Relaxed point defects in RhNiAs (Pnma)

Each is one defect in a periodic cell, named by the atoms that it adds and removes. Nearby atoms may have rearranged, and its site needn't be the most stable one. Unless it was free, the lattice is the bulk crystal's, which may come from another functional.

One interstitial H atom (As16HNi16Rh16), relaxed in r2SCAN with the lattice free:
49
Lattice="6.2581 0 7.0488 6.1978 0 -6.9981 -6.2279 7.2074 -0.0253" pbc="T T T"
As 4.592 2.692 -6.075
Rh 6.378 0.874 -5.893
Rh 3.374 0.874 -4.63
Rh 3.372 4.484 -4.622
As 1.498 6.274 -4.387
Ni -0.816 6.276 -3.961
Ni 5.412 2.679 -3.936
Ni 7.017 0.874 -3.034
Ni 0.786 4.468 -3.038
As 4.707 0.874 -2.577
As -1.532 4.486 -2.592
As 4.696 4.469 -2.567
Rh 2.81 2.656 -2.331
Rh 2.818 6.274 -2.328
Rh -0.306 2.691 -1.151
Rh 5.979 2.684 -1.116
Rh -0.249 6.271 -1.141
Rh 5.922 6.264 -1.126
As 1.516 0.874 -0.969
As 7.828 0.874 -0.878
As 1.607 4.452 -0.904
Ni -2.327 4.494 -0.46
Ni 3.948 0.874 -0.426
Ni 10.129 0.874 -0.386
Ni 3.901 4.461 -0.435
Ni 2.353 2.619 0.512
Ni 8.546 2.685 0.5
Ni -3.875 6.336 0.487
Ni 2.319 6.27 0.475
H 2.843 0.874 0.826
As 4.709 2.726 0.949
As -1.519 6.229 0.923
As 4.622 6.263 0.949
Rh 6.496 0.874 1.171
Rh 0.316 4.444 1.151
Rh 6.544 4.511 1.176
Rh 3.421 0.874 2.439
Rh 3.402 4.471 2.401
As 1.528 2.681 2.636
As 7.767 2.686 2.631
As 1.539 6.27 2.605
Ni 5.45 2.682 3.095
Ni -0.778 6.273 3.07
Ni 7.034 0.874 3.944
Ni 0.816 4.487 3.985
As 4.75 0.874 4.496
Rh 2.849 2.682 4.696
Rh 2.84 6.299 4.693
As 1.637 4.503 6.12
